Relaxed surfaces of DyAl2Si2 (P-3m1)

Miller indices refer to the conventional cell with roughly a = 4.2 Å, c = 6.6 Å. A slab's termination, or an adsorbate's site, needn't be the most stable one. Unless it was free, the lattice is the bulk crystal's, which may come from another functional.

A (0001) slab (4 Al, 2 Dy and 4 Si atoms), relaxed in r2SCAN:
10
Lattice="4.1731 0 0 -2.0866 3.614 0 0 0 26.6405" pbc="T T F"
Al 2.087 1.205 7.793
Si 0 2.409 8.12
Dy 0 0 10.028
Si 2.087 1.205 11.733
Al 0 2.409 12.376
Al 2.087 1.205 14.265
Si 0 2.409 14.908
Dy 0 0 16.613
Si 2.087 1.205 18.521
Al 0 2.409 18.847

A (0001) slab with H added as an adsorbate (12 Al, 6 Dy, 1 H and 12 Si atoms), relaxed in r2SCAN with the first 21 atoms held:
31
Lattice="0 7.228 0 -6.2597 3.614 0 0 0 26.6405" pbc="T T F"
Al -2.087 1.205 6.543
Al -4.173 4.819 6.543
Al 0 4.819 6.543
Si -4.173 2.409 6.87
Si 0 2.409 6.87
Si -2.087 6.023 6.87
Dy 0 0 8.778
Dy -2.087 3.614 8.778
Dy -4.173 7.228 8.778
Si -2.087 1.205 10.483
Si -4.173 4.819 10.483
Si 0 4.819 10.483
Al -4.173 2.409 11.126
Al 0 2.409 11.126
Al -2.087 6.023 11.126
Al -2.087 1.205 13.015
Al -4.173 4.819 13.015
Al 0 4.819 13.015
Si -4.173 2.409 13.658
Si 0 2.409 13.658
Si -2.087 6.023 13.658
Dy -2.087 3.628 15.399
Dy -4.161 7.221 15.399
Dy -0.013 7.221 15.399
Si -2.087 1.207 17.173
Si -4.175 4.818 17.173
Si -6.257 8.431 17.173
Al -4.173 2.41 17.594
Al 0 2.409 17.594
Al -2.086 6.023 17.986
H -2.087 6.023 19.572

A (0001) slab (12 Al, 6 Dy and 12 Si atoms), relaxed in r2SCAN with the first 21 atoms held:
30
Lattice="0 7.228 0 -6.2597 3.614 0 0 0 26.6405" pbc="T T F"
Al -2.087 1.205 6.543
Al -4.173 4.819 6.543
Al 0 4.819 6.543
Si -4.173 2.409 6.87
Si 0 2.409 6.87
Si -2.087 6.023 6.87
Dy 0 0 8.778
Dy -2.087 3.614 8.778
Dy -4.173 7.228 8.778
Si -2.087 1.205 10.483
Si -4.173 4.819 10.483
Si 0 4.819 10.483
Al -4.173 2.409 11.126
Al 0 2.409 11.126
Al -2.087 6.023 11.126
Al -2.087 1.205 13.015
Al -4.173 4.819 13.015
Al 0 4.819 13.015
Si -4.173 2.409 13.658
Si 0 2.409 13.658
Si -2.087 6.023 13.658
Dy -6.259 3.615 15.358
Dy -2.087 3.613 15.358
Dy -4.174 7.228 15.358
Si -2.087 1.205 17.268
Si -4.173 4.819 17.268
Si 0 4.819 17.268
Al -4.173 2.41 17.589
Al 0 2.409 17.589
Al -2.086 6.023 17.595
